Relaxed surfaces of Ni2V2O7 (P21/c)

Miller indices refer to the conventional cell with roughly a = 6.5 Å, b = 8.3 Å, c = 9.3 Å, beta = 100.0°. A slab's termination, or an adsorbate's site, needn't be the most stable one. Unless it was free, the lattice is the bulk crystal's, which may come from another functional.

A (010) slab (16 Ni, 56 O and 16 V atoms), relaxed in r2SCAN:
88
Lattice="6.4982 0 0 1.5868 9.1697 0 0 0 33.1376" pbc="T T F"
O 2.631 3.464 6.961
V 2.923 3.455 8.513
O 4.609 3.616 8.902
O 2.772 1.698 9.226
O 5.968 6.28 9.183
O 6.774 8.909 9.273
Ni 6.322 4.343 9.387
O 1.798 4.486 9.361
Ni 4.828 1.642 9.53
O 6.658 2.292 9.71
V 6.565 7.5 10.136
V 1.548 1.757 10.533
O 1.514 6.928 10.925
Ni 1.823 4.935 11.331
O 1.279 0.297 11.368
O 4.606 1.408 11.433
O 6.351 4.565 11.362
O 3.751 5.54 11.404
Ni 3.325 7.492 11.407
O 5.303 8.002 11.444
O 2.104 2.949 11.627
V 5.006 4.88 12.372
V 4.155 0.258 12.52
O 2.959 7.53 13.347
O 4.506 3.449 13.427
O 1.944 4.967 13.411
Ni 0.995 0.331 13.482
O 2.914 0.952 13.492
O 5.449 5.985 13.499
O 7.113 9.094 13.498
Ni 2.458 2.94 13.587
O 0.57 2.29 13.81
V 2.34 6.3 14.361
V 5.714 2.851 14.668
O 7.481 6.851 15.22
O 0.939 0.051 15.481
O 2.612 3.194 15.536
Ni 5.595 6.21 15.453
O 5.136 8.178 15.539
Ni 7.06 8.822 15.497
O 6.123 4.203 15.604
O 3.562 5.717 15.595
O 5.093 1.629 15.678
V 3.876 8.874 16.478
V 3.083 4.289 16.662
O 2.769 1.132 17.544
O 5.886 6.214 17.462
O 6.916 8.788 17.536
O 4.343 3.593 17.601
Ni 6.266 4.237 17.643
O 3.405 7.779 17.603
Ni 4.801 1.625 17.687
O 1.732 4.636 17.659
O 6.687 2.266 17.919
V 6.507 7.436 18.472
V 1.546 1.715 18.779
O 1.363 6.875 19.329
O 4.655 1.401 19.641
O 6.319 4.509 19.641
O 3.707 5.536 19.647
Ni 3.251 7.525 19.552
O 1.15 0.382 19.728
Ni 1.788 4.916 19.658
O 5.299 8.034 19.712
O 2.165 2.945 19.793
V 4.948 4.843 20.62
V 4.212 0.296 20.767
O 2.897 7.534 21.512
O 2.957 0.955 21.735
Ni 2.531 2.908 21.732
O 4.509 3.417 21.695
O 5.398 5.993 21.706
Ni 1.029 0.35 21.809
O 2.071 4.882 21.771
O 7.144 9.15 21.778
O 0.72 2.343 22.215
V 2.34 6.342 22.606
V 5.771 2.915 23.004
O 7.451 6.877 23.43
Ni 5.621 6.227 23.609
Ni 7.114 8.929 23.752
O 2.59 9.071 23.779
O 5.979 4.324 23.866
O 3.564 6.283 23.914
O 5.174 1.695 23.957
O 5.402 8.201 24.237
V 3.716 8.041 24.627
O 3.424 8.05 26.179

A (10-1) slab (16 Ni, 56 O and 16 V atoms), relaxed in r2SCAN:
88
Lattice="8.2495 0 0 0 10.4022 0 0 0 26.8988" pbc="T T F"
O 7.48 4.479 7.094
O 1.175 2.614 7.638
O 2.924 0.297 7.923
V 8.163 3.727 8.302
O 5.24 8.74 8.456
O 7.448 7.219 8.614
Ni 3.369 9.002 8.574
V 2.069 1.544 8.714
O 2.946 7.028 8.812
Ni 0.991 6.785 8.914
O 4.709 4.792 8.977
O 6.979 2.738 9.181
O 0.738 4.926 9.309
V 6.337 8.075 9.522
Ni 5.069 2.916 9.564
O 0.887 0.859 9.656
O 3.125 2.523 9.708
V 3.934 5.962 9.831
Ni 7.247 0.927 9.986
O 5.27 0.971 10.167
O 7.153 9.332 10.379
O 3.068 9.479 10.487
O 5.206 7.053 10.605
O 1.036 7.253 10.812
O 2.959 5.173 10.991
V 4.275 0.201 11.306
Ni 0.935 5.252 11.267
O 5.097 3.448 11.469
O 7.224 5.136 11.526
Ni 3.107 3.229 11.609
V 1.99 8.456 11.587
O 1.085 3.264 11.782
O 7.507 1.173 11.916
O 3.398 1.316 12.237
O 5.212 9.591 12.287
Ni 7.241 9.621 12.39
V 6.103 4.409 12.474
O 3.11 7.707 12.516
O 0.989 9.423 12.578
Ni 5.074 7.552 12.692
V 0.156 2.301 12.818
O 7.083 7.69 12.959
O 5.169 5.617 13.256
O 1.074 5.797 13.302
O 7.177 3.409 13.598
O 3.082 3.589 13.643
O 1.168 1.515 13.94
V 8.096 6.905 14.081
Ni 3.177 1.654 14.207
O 7.263 10.185 14.321
O 5.142 1.499 14.383
V 2.149 4.796 14.425
Ni 1.011 9.987 14.509
O 3.04 10.017 14.612
O 4.853 7.89 14.662
O 0.745 8.033 14.983
O 7.167 5.942 15.118
V 6.262 0.75 15.312
Ni 5.144 5.976 15.29
O 1.028 4.069 15.373
O 3.155 5.758 15.43
Ni 7.317 3.954 15.632
V 3.977 9.005 15.593
O 5.293 4.033 15.908
O 7.216 1.953 16.087
O 3.046 2.152 16.294
O 5.183 10.129 16.412
O 1.099 10.276 16.521
O 2.982 8.235 16.732
Ni 1.004 8.279 16.914
V 4.318 3.244 17.069
O 5.126 6.683 17.192
O 7.365 8.346 17.243
Ni 3.182 6.289 17.336
V 1.914 1.13 17.377
O 7.513 4.28 17.591
O 1.272 6.468 17.718
O 3.542 4.414 17.922
Ni 7.26 2.421 17.985
O 5.305 2.178 18.087
V 6.183 7.662 18.185
Ni 4.883 0.203 18.325
O 0.804 1.987 18.285
O 3.012 0.466 18.443
V 0.088 5.479 18.597
O 5.327 8.909 18.976
O 7.077 6.592 19.261
O 0.772 4.727 19.805

A (100) slab (16 Ni, 56 O and 16 V atoms), relaxed in r2SCAN:
88
Lattice="8.2495 0 0 0 9.306 0 0 0 28.3202" pbc="T T F"
O 1.197 3.678 7.252
O 2.93 8.331 7.252
O 0.946 0.593 8.523
O 3.279 2.486 8.542
V 2.1 3.734 8.549
O 3.181 5.245 8.523
O 0.848 7.14 8.542
V 2.028 8.387 8.549
O 6.968 2.264 9.222
Ni 4.992 2.432 9.211
O 5.409 6.917 9.222
Ni 7.384 7.086 9.211
V 8.01 0.964 9.698
V 4.366 5.617 9.698
O 5.383 4.232 9.814
O 6.993 8.885 9.814
O 1.025 3.705 9.97
O 3.102 8.357 9.97
Ni 7.347 4.018 10.056
Ni 5.03 8.671 10.056
O 4.765 1.241 10.713
O 7.612 5.894 10.713
O 0.605 1.202 11.172
O 3.523 5.855 11.171
Ni 1.029 3.047 11.854
O 7.279 3.358 11.909
Ni 3.099 7.7 11.854
O 5.098 8.011 11.909
O 3.062 2.989 12.034
O 1.066 7.642 12.034
V 3.955 1.566 12.196
V 0.173 6.219 12.196
O 2.911 0.286 12.579
O 1.217 4.94 12.579
Ni 0.91 0.24 12.887
Ni 3.218 4.893 12.887
O 5.151 4.587 13.05
O 7.226 9.24 13.05
V 6.274 3.421 13.297
V 6.103 8.074 13.297
O 5.21 1.918 13.483
O 7.167 6.571 13.483
O 1.033 2.107 13.668
O 3.094 6.761 13.668
O 7.219 3.874 14.653
O 5.158 8.527 14.653
O 3.042 4.064 14.837
O 1.085 8.717 14.837
V 1.978 2.561 15.023
V 2.149 7.214 15.023
O 3.101 1.395 15.27
O 1.026 6.048 15.27
Ni 5.035 1.088 15.433
Ni 7.342 5.741 15.433
O 7.035 1.042 15.741
O 5.342 5.695 15.741
V 4.298 4.416 16.125
V 8.079 9.069 16.125
O 5.19 2.993 16.286
O 7.187 7.646 16.286
O 0.973 2.624 16.411
O 3.155 7.277 16.411
Ni 7.223 2.935 16.466
Ni 5.154 7.588 16.466
O 4.729 0.126 17.149
O 7.647 4.78 17.149
O 0.64 0.088 17.607
O 3.488 4.741 17.607
Ni 0.905 1.964 18.265
Ni 3.222 6.616 18.264
O 7.227 2.278 18.351
O 5.15 6.93 18.35
O 2.868 1.75 18.506
O 1.259 6.403 18.506
V 3.886 0.365 18.622
V 0.242 5.018 18.622
Ni 3.259 3.549 19.11
O 1.285 3.718 19.098
Ni 0.868 8.203 19.11
O 2.843 8.371 19.098
O 5.071 0.736 19.797
V 6.152 2.248 19.771
O 4.972 3.495 19.779
O 7.306 5.389 19.797
V 6.224 6.901 19.771
O 7.404 8.149 19.778
O 7.055 2.304 21.068
O 5.322 6.957 21.068

A (001) slab (16 Ni, 56 O and 16 V atoms), relaxed in r2SCAN:
88
Lattice="6.4982 0 0 0 8.2495 0 0 0 34.1976" pbc="T T F"
O 1.101 3.301 7.205
O 5.733 5.007 8.094
V 0.645 4.118 8.48
O 3.744 2.988 8.679
Ni 4.005 4.854 8.734
O 2.053 5.338 8.997
O 2.12 0.954 9.375
O 0.371 3.015 9.834
Ni 0.266 1.05 9.919
V 3.393 1.887 9.865
O 4.79 0.871 10.111
O 0.156 7.29 10.098
V 1.538 6.308 10.449
O 4.524 5.242 10.608
Ni 4.75 7.237 10.654
O 2.804 7.222 11.19
O 2.963 3.001 11.319
O 1.068 5.157 11.521
Ni 0.892 3.206 11.792
O 0.56 1.175 11.887
V 4.127 4.249 11.943
O 5.507 3.433 12.493
O 5.117 7.533 12.565
V 6.481 0.152 13.105
O 3.51 5.267 13.162
Ni 3.219 7.294 13.172
O 3.07 1.003 13.415
O 1.204 7.154 13.661
O 1.358 3.087 13.801
O 6.079 1.087 14.455
V 2.602 2.135 14.506
Ni 5.933 3.118 14.458
O 5.868 5.103 14.742
O 3.961 3.122 14.854
Ni 3.901 5.108 15.142
V 0.724 6.09 15.095
O 3.745 7.142 15.177
O 1.975 5.136 15.786
O 2.127 1.073 15.945
O 0.253 7.216 16.19
Ni 0.097 0.924 16.448
O 6.297 2.941 16.448
V 3.346 8.082 16.529
O 4.706 0.687 17.087
O 4.323 4.812 17.111
V 5.683 3.957 17.668
Ni 2.434 5.049 17.749
O 2.732 7.066 17.749
O 2.278 3.091 18.008
O 0.404 5.198 18.252
O 0.556 1.011 18.412
O 5.284 3.017 19.02
Ni 5.129 0.983 19.056
V 1.807 1.966 19.103
O 5.069 7.247 19.343
O 3.161 0.978 19.456
O 2.951 5.212 19.742
V 6.427 6.26 19.692
Ni 3.096 7.243 19.739
O 1.173 7.211 20.397
O 1.327 3.029 20.537
O 5.959 5.128 20.783
O 5.519 1.142 21.036
Ni 5.81 3.17 21.026
V 2.548 4.276 21.092
O 3.912 3.408 21.632
O 3.522 7.558 21.705
V 4.902 0.124 22.255
O 1.971 5.3 22.31
Ni 1.639 7.331 22.406
O 1.463 1.033 22.677
O 6.067 7.126 22.878
O 6.225 3.098 23.008
Ni 4.28 3.113 23.544
O 4.505 1.118 23.589
V 0.993 2.183 23.749
O 2.375 3.165 24.099
O 4.239 4.996 24.087
Ni 2.265 5.175 24.279
V 5.636 6.012 24.332
O 2.161 7.14 24.363
O 0.411 5.078 24.823
O 0.478 1.214 25.201
Ni 5.024 0.73 25.463
O 5.285 7.113 25.519
V 1.886 8.243 25.718
O 3.296 0.882 26.103
O 1.43 7.426 26.992
